Relaxed surfaces of MgNi2As2 (I4/mmm)

Miller indices refer to the conventional cell with roughly a = 3.9 Å, c = 9.7 Å. A slab's termination, or an adsorbate's site, needn't be the most stable one. Unless it was free, the lattice is the bulk crystal's, which may come from another functional.

A (104) slab (22 As, 11 Mg and 22 Ni atoms), relaxed in r2SCAN with the first 20 atoms held:
55
Lattice="4.0128 0 0 0 18.6751 0 0 0 25.6013" pbc="T T F"
As 2.006 5.981 11.241
Ni 2.006 3.66 11.262
Mg 0 8.328 11.262
As 2.006 10.675 11.283
Ni 2.006 12.997 11.262
Ni 0 1.935 12.288
Ni 0 11.273 12.288
As 0 13.595 12.267
Mg 2.006 15.941 12.288
As 0 18.288 12.309
Ni 2.006 0.211 13.313
As 2.006 2.533 13.292
Mg 0 4.879 13.313
As 2.006 7.226 13.334
Ni 2.006 9.548 13.313
Ni 0 7.824 14.339
As 0 10.146 14.318
Mg 2.006 12.493 14.339
Ni 0 17.161 14.339
As 0 14.839 14.36
As 2.006 17.36 7.482
Mg 0 15.521 7.752
Ni 2.006 0.976 7.894
As 0 1.994 7.92
As 0 6.274 7.966
Ni 0 18.233 8.361
Mg 2.006 4.291 8.494
Ni 0 8.482 8.746
As 2.006 13.607 8.81
As 2.006 9.51 8.929
Ni 2.006 7.013 9.119
Mg 0 11.542 9.421
Ni 2.006 15.833 9.649
Ni 0 14.192 9.966
As 0 3.081 10.219
Ni 0 5.503 10.204
As 0 16.828 10.236
Mg 2.006 0.821 10.441
Mg 0 1.255 15.093
As 2.006 4.043 15.439
Ni 2.006 15.292 15.392
As 2.006 17.694 15.387
Ni 2.006 6.565 15.59
Ni 0 5.028 15.934
Mg 2.006 9.207 16.213
Ni 0 13.765 16.465
As 0 7.233 16.7
As 0 11.286 16.655
Ni 2.006 12.297 16.859
Ni 2.006 2.288 16.999
Mg 0 16.476 17.124
As 0 3.259 17.593
As 2.006 14.504 17.621
Ni 0 0.974 17.66
As 2.006 18.648 17.753

A (104) slab (22 As, 11 Mg and 22 Ni atoms), relaxed in r2SCAN with the first 15 atoms held:
55
Lattice="4.0128 0 0 0 18.6751 0 0 0 24.6177" pbc="T T F"
Ni 0 1.935 11.283
Ni 0 11.273 11.283
As 0 13.595 11.262
Mg 2.006 15.941 11.283
As 0 18.288 11.304
Ni 2.006 0.211 12.309
As 2.006 2.533 12.288
Mg 0 4.879 12.309
As 2.006 7.226 12.33
Ni 2.006 9.548 12.309
Ni 0 7.824 13.334
As 0 10.146 13.313
Mg 2.006 12.493 13.334
Ni 0 17.161 13.334
As 0 14.839 13.355
As 0 2.22 6.979
As 0 6.317 6.987
Mg 2.006 4.228 7.388
Ni 0 0.1 7.73
Ni 0 8.495 7.827
As 2.006 9.534 7.907
As 2.006 13.667 7.893
Ni 2.006 7.013 8.112
Mg 0 11.666 8.416
Ni 2.006 15.809 8.794
Ni 0 14.332 8.997
As 0 16.917 8.992
Mg 2.006 0.855 9.198
As 0 3.164 9.232
Ni 0 5.568 9.199
As 2.006 5.981 10.212
As 2.006 10.66 10.247
Ni 2.006 13.13 10.221
Ni 2.006 3.669 10.331
Mg 0 8.439 10.422
Mg 0 1.32 14.196
Ni 2.006 6.09 14.286
As 2.006 3.778 14.406
Ni 2.006 15.304 14.397
As 2.006 17.774 14.37
Ni 0 4.19 15.419
As 0 6.595 15.385
Mg 2.006 8.903 15.42
As 0 11.517 15.625
Ni 0 14.102 15.621
Ni 2.006 12.625 15.824
Mg 0 16.768 16.201
Ni 2.006 2.745 16.506
As 2.006 0.225 16.71
As 2.006 14.767 16.724
Ni 0 1.264 16.791
Ni 0 9.659 16.887
Mg 2.006 5.531 17.23
As 0 3.441 17.631
As 0 7.539 17.639

A (103) slab (12 As, 6 Mg and 12 Ni atoms), relaxed in r2SCAN:
30
Lattice="4.0128 0 0 -2.0064 7.6819 0 0 0 28.0328" pbc="T T F"
As 0 6.631 7.234
Ni 2.006 1.203 7.842
As 0 2.263 7.781
Mg 2.006 4.721 8.052
Ni 2.006 7.466 8.32
Ni 0 6.166 9.533
As 0 3.756 9.883
Mg 2.006 1.549 10.386
As 2.006 6.692 10.545
Ni 2.006 4.38 10.965
Ni 0 2.995 12.078
As 0 0.658 12.41
Mg 0 5.85 12.635
As 2.006 3.52 13.117
Ni 2.006 1.175 13.436
Ni 2.006 7.543 14.597
As 2.006 5.198 14.916
Mg 0 2.868 15.398
As 2.006 0.378 15.623
Ni 0 5.723 15.954
Ni 2.006 4.338 17.068
As 2.006 2.026 17.488
Mg 2.006 7.169 17.647
As 0 4.962 18.15
Ni 0 2.552 18.5
Ni 2.006 1.252 19.713
Mg 2.006 3.997 19.981
Ni 2.006 7.515 20.19
As 0 6.455 20.252
As 0 2.087 20.799

A (105) slab (24 As, 12 Mg and 24 Ni atoms), relaxed in r2SCAN with the first 22 atoms held:
60
Lattice="4.0128 0 0 0 22.2189 0 0 0 24.664" pbc="T T F"
Mg 2.006 3.862 10.608
Mg 0 14.972 10.608
As 0 6.197 10.846
As 2.006 17.307 10.846
Ni 0 8.511 11.039
Ni 2.006 19.621 11.039
Ni 2.006 6.699 11.901
Ni 0 17.809 11.901
As 2.006 9.013 12.094
As 0 20.123 12.094
Mg 2.006 0.239 12.332
Mg 0 11.348 12.332
As 0 2.574 12.57
As 2.006 13.683 12.57
Ni 0 4.888 12.763
Ni 2.006 15.997 12.763
Ni 2.006 3.076 13.625
Ni 0 14.185 13.625
As 2.006 5.39 13.818
As 0 16.499 13.818
Mg 0 7.725 14.056
Mg 2.006 18.834 14.056
As 2.006 2.083 7.554
Mg 0 0.241 7.755
As 0 13.259 8.081
Ni 2.006 4.349 8.156
Ni 0 15.574 8.19
As 2.006 16.56 8.333
As 0 5.318 8.398
Ni 0 2.888 8.532
As 0 9.3 8.742
Ni 2.006 14.192 8.745
As 2.006 20.521 8.704
Mg 2.006 7.32 9.061
Mg 0 18.505 9.151
Ni 2.006 0.492 9.645
Ni 0 11.447 9.666
Ni 2.006 9.886 9.916
Ni 0 21.087 9.955
As 2.006 12.386 10.272
As 0 1.391 10.354
As 2.006 10.196 14.31
As 0 21.42 14.392
Ni 0 1.701 14.748
Ni 2.006 12.719 14.709
Ni 2.006 0.14 14.998
Ni 0 11.095 15.019
Mg 2.006 15.301 15.513
Mg 0 4.267 15.603
As 2.006 2.287 15.922
Ni 0 19.614 15.919
As 0 13.285 15.96
Ni 2.006 8.699 16.132
As 2.006 6.269 16.266
As 0 17.246 16.331
Ni 0 7.238 16.508
Ni 2.006 18.232 16.474
As 2.006 20.547 16.583
Mg 2.006 11.346 16.909
As 0 9.504 17.11
